Relaxed surfaces of MgB2C2 (Cmce)

Miller indices refer to the conventional cell with roughly a = 10.9 Å, b = 9.4 Å, c = 7.4 Å. A slab's termination, or an adsorbate's site, needn't be the most stable one. Unless it was free, the lattice is the bulk crystal's, which may come from another functional.

A (001) slab (32 B, 32 C and 16 Mg atoms), relaxed in r2SCAN+rVV10 with the first 36 atoms held:
80
Lattice="7.1963 0 0 -1.0242 7.1231 0 0 0 29.1706" pbc="T T F"
C 3.031 1.43 12.502
B 2.541 2.932 12.507
C 0.984 3.203 12.502
C 3.576 4.127 12.556
B 2.032 0.222 12.657
B 4.558 1.108 12.699
B -0.069 2.043 12.657
C 5.592 2.301 12.699
B 5.118 3.784 12.74
B 0.448 4.67 12.699
B 3.017 5.605 12.74
C 1.482 5.863 12.699
C 0.49 0.565 12.842
C 6.117 4.991 12.895
B 5.627 6.493 12.891
C 4.07 6.765 12.895
Mg 5.946 1.083 14.545
Mg 1.723 1.988 14.464
Mg 0.226 6.04 14.545
Mg 4.449 5.135 14.626
C 2.102 0.358 16.195
B 0.546 0.63 16.2
C 0.055 2.132 16.195
C 5.683 6.558 16.248
C 4.69 1.26 16.391
B 3.155 1.518 16.35
B 5.724 2.453 16.391
B 1.054 3.339 16.35
C 0.58 4.822 16.391
B 6.241 5.08 16.433
B 1.614 6.015 16.391
B 4.14 6.901 16.433
C 2.596 2.996 16.534
C 5.188 3.92 16.588
B 3.632 4.191 16.583
C 3.141 5.693 16.588
Mg 6.093 1.022 7.262
Mg 0.144 6.177 7.262
B 0.572 0.66 8.84
C 2.112 0.367 8.85
C 4.677 1.271 8.891
B 3.134 1.557 8.888
C 0.063 2.143 8.85
B 1.095 3.323 8.888
C 0.592 4.81 8.891
C 5.691 6.568 8.853
B 5.74 2.479 8.999
B 6.234 5.07 8.998
B 1.637 6.034 8.999
B 4.131 6.892 8.998
C 2.617 3.02 9.183
C 5.202 3.925 9.247
B 3.662 4.227 9.154
C 3.145 5.707 9.247
Mg 1.391 1.606 10.759
Mg 4.326 2.485 10.818
Mg 1.845 4.635 10.818
Mg 4.807 5.547 10.911
Mg 1.366 1.576 18.17
Mg 4.345 2.473 18.254
Mg 1.829 4.653 18.254
Mg 4.83 5.574 18.316
C 3.618 4.175 19.922
C 3.089 1.477 19.993
B 2.591 2.99 19.96
C 1.023 3.268 19.993
B 2.075 0.25 20.051
C 0.531 0.612 20.137
B -0.048 2.089 20.051
C 5.639 2.352 20.067
B 5.186 3.828 20.072
B 3.051 5.678 20.072
C 1.525 5.916 20.067
B 4.644 1.175 20.179
B 0.502 4.764 20.179
C 6.165 5.05 20.245
C 4.122 6.821 20.245
B 5.693 6.57 20.26
Mg 1.594 1.84 21.641
Mg 4.527 5.224 21.731

A (001) slab (32 B, 32 C and 16 Mg atoms), relaxed in r2SCAN+rVV10:
80
Lattice="7.1963 0 0 -1.0242 7.1231 0 0 0 29.2512" pbc="T T F"
Mg 6.049 0.806 7.35
Mg 1.663 1.872 7.325
C 0.012 2.102 8.875
C 2.063 0.331 8.962
B 0.513 0.557 8.969
C 4.647 1.232 9.001
B 3.11 1.482 9.043
B 5.669 2.436 9.003
B 1.008 3.329 9.024
C 0.523 4.797 9.045
B 1.546 5.971 9.015
C 5.638 6.54 9.047
B 6.193 5.057 9.061
B 4.085 6.841 9.132
C 2.565 2.986 9.181
C 5.151 3.896 9.244
B 3.607 4.19 9.177
C 3.077 5.669 9.269
Mg 1.368 1.567 10.865
Mg 4.341 2.491 10.897
Mg 1.817 4.661 10.9
Mg 4.812 5.527 10.975
C 3.038 1.427 12.576
B 2.548 2.931 12.585
C 0.991 3.201 12.589
C 3.582 4.122 12.641
B 2.04 0.219 12.745
B -0.061 2.04 12.738
B 4.567 1.105 12.759
C 5.599 2.298 12.761
B 5.124 3.781 12.812
B 0.456 4.667 12.785
B 3.024 5.6 12.814
C 1.489 5.859 12.788
C 0.497 0.562 12.931
C 6.123 4.987 12.973
B 5.632 6.488 12.962
C 4.077 6.761 12.96
Mg 5.947 1.077 14.619
Mg 1.723 1.995 14.551
Mg 0.225 6.046 14.632
Mg 4.45 5.128 14.701
C 2.095 0.362 16.291
B 0.54 0.635 16.289
C 0.049 2.136 16.278
C 5.676 6.561 16.32
B 3.148 1.523 16.437
B 1.048 3.342 16.44
C 4.683 1.264 16.464
B 5.716 2.456 16.466
C 0.573 4.825 16.49
B 6.233 5.083 16.514
B 1.606 6.018 16.492
B 4.132 6.904 16.507
C 2.59 3.001 16.61
C 5.181 3.922 16.662
B 3.624 4.192 16.666
C 3.134 5.696 16.675
Mg 1.36 1.596 18.276
Mg 4.355 2.463 18.351
Mg 1.831 4.632 18.354
Mg 4.804 5.557 18.387
C 3.095 1.454 19.982
C 1.021 3.227 20.007
B 2.087 0.282 20.119
B 2.565 2.934 20.074
C 3.608 4.137 20.07
C 0.534 0.583 20.204
B 4.626 1.152 20.236
B -0.021 2.066 20.19
C 5.649 2.327 20.206
B 5.164 3.795 20.228
B 0.503 4.687 20.248
B 3.062 5.641 20.208
C 1.525 5.892 20.251
B 5.659 6.566 20.282
C 4.109 6.792 20.289
C 6.16 5.021 20.376
Mg 4.509 5.251 21.927
Mg 0.123 6.317 21.901

A (112) slab (64 B, 64 C and 32 Mg atoms), relaxed in r2SCAN+rVV10:
160
Lattice="7.1963 0 0 2.0483 16.0465 0 0 0 27.4519" pbc="T T F"
B 1.836 1.883 7.37
B 1.841 9.753 7.47
C 3.051 10.461 7.488
C 3.06 1.167 7.606
B 4.469 0.98 7.704
C 0.527 2.259 7.779
B 7.228 0.684 8.047
B 4.125 9.4 8.01
Mg 5.425 5.293 8.057
C 8.166 8.779 8.138
C 5.624 9.792 8.101
Mg 4.436 11.843 8.14
C 5.713 0.448 8.153
B 6.637 8.595 8.303
Mg 1.105 4.218 8.378
B 4.611 15.803 8.36
C 3.092 15.681 8.541
B 2.041 7.682 8.648
C 3.56 8.081 8.775
Mg 7.171 10.987 8.922
B 7.197 15.171 8.884
C 6.138 7.226 9.004
C 5.669 14.894 9.018
Mg 5.997 2.364 9.239
C 1.552 6.303 9.228
B 4.58 6.994 9.217
B 2.562 14.383 9.2
B 7.211 6.126 9.408
C 8.229 14.211 9.568
Mg 2.486 9.908 9.668
B 5.121 13.623 9.718
Mg 1.723 1.488 9.752
B 2.58 5.245 9.831
C 3.585 13.303 9.768
C 4.107 5.61 9.859
C 6.661 4.724 10.013
Mg 5.249 9.102 10.125
B 7.705 12.903 10.215
B 5.109 4.466 10.301
C 6.152 12.612 10.388
C 2.054 3.902 10.454
B 3.093 12.034 10.509
B 0.504 3.656 10.597
C 1.527 11.785 10.757
Mg 2.823 7.263 10.949
C 4.649 3.141 10.958
B 5.606 11.261 10.996
B 3.111 2.934 11.099
C 4.08 10.922 11.066
Mg 6.512 14.945 11.149
C 7.213 2.341 11.3
Mg 5.849 6.471 11.441
B 8.181 10.418 11.402
B 5.687 2.104 11.543
C 6.651 10.196 11.534
Mg 2.314 14.153 11.468
B 3.591 9.583 11.76
C 2.04 9.344 11.872
B 1.014 1.337 11.989
C 2.563 1.714 11.972
C 4.633 8.506 12.27
B 6.184 8.892 12.267
C 5.154 0.883 12.377
B 3.603 0.642 12.508
Mg 6.99 12.224 12.533
C 0.55 0.013 12.657
B 1.506 8.102 12.661
Mg 1.364 3.674 12.778
B 8.259 15.832 12.771
C 7.171 7.883 12.946
Mg 2.75 11.386 12.927
B 4.067 7.259 13.077
Mg 4.322 2.893 13.212
C 2.532 7.022 13.171
B 3.632 14.999 13.191
C 5.162 15.363 13.2
C 7.702 14.434 13.282
B 6.674 6.547 13.638
B 6.159 14.22 13.609
C 5.121 6.302 13.746
C 3.099 13.617 13.706
B 2.062 5.699 13.843
B 8.743 13.372 13.814
Mg 1.85 0.98 14.24
C 7.714 5.485 14.17
C 3.059 4.556 14.252
B 4.588 4.92 14.261
C 5.688 12.897 14.281
B 4.153 12.66 14.374
Mg 5.47 8.533 14.525
C 8.246 12.036 14.506
Mg 4.808 0.198 14.674
B 7.158 4.087 14.681
C 5.622 3.859 14.795
B 6.714 11.817 14.791
B 2.569 3.231 14.944
Mg 1.23 7.695 14.919
C 1.018 2.989 15.075
B 2.036 11.027 15.185
C 3.588 11.413 15.182
C 3.609 2.159 15.48
B 5.159 2.536 15.463
C 6.181 10.575 15.58
B 4.629 10.336 15.692
B 0.485 1.769 15.908
C 1.569 9.723 15.918
Mg 5.907 5.766 15.984
Mg 2.371 13.448 16.01
B 7.236 9.501 16.05
C 6.155 1.532 16.152
Mg 1.709 4.974 16.303
B 3.061 0.939 16.353
C 4.14 8.997 16.386
C 1.523 0.732 16.494
B 2.614 8.658 16.456
Mg 5.397 12.656 16.503
C 6.694 8.134 16.695
B 5.668 0.217 16.855
B 5.128 7.885 16.943
C 6.167 16.017 16.998
C 2.068 7.307 17.064
B 7.712 7.016 17.237
B 3.111 15.453 17.151
Mg 2.971 10.817 17.327
C 8.755 15.195 17.439
C 4.113 14.309 17.593
B 5.641 14.674 17.621
Mg 4.449 2.385 17.7
B 3.1 6.296 17.734
C 4.636 6.616 17.684
Mg 5.735 10.011 17.784
C 7.188 5.708 17.884
B 8.206 13.793 18.044
Mg 7.372 1.508 18.213
B 3.64 12.925 18.235
C 6.668 13.616 18.224
B 5.658 5.536 18.252
C 2.551 5.025 18.434
C 2.083 12.693 18.448
Mg 8.245 8.932 18.53
B 1.024 4.748 18.568
C 4.66 11.838 18.677
B 6.179 12.237 18.804
C 5.128 4.238 18.911
B 3.609 4.116 19.092
B 1.583 11.324 19.148
Mg 7.115 15.701 19.073
C 0.459 3.424 19.299
Mg 3.785 8.076 19.312
C 7.251 11.14 19.314
B 6.141 3.188 19.404
C 2.596 10.127 19.351
B 4.095 10.519 19.442
Mg 2.795 14.626 19.395
C 5.646 1.614 19.673
B 1.703 2.892 19.748
C 3.112 2.705 19.846
C 5.17 9.458 19.964
B 6.379 10.166 19.982
B 4.336 1.989 20.082
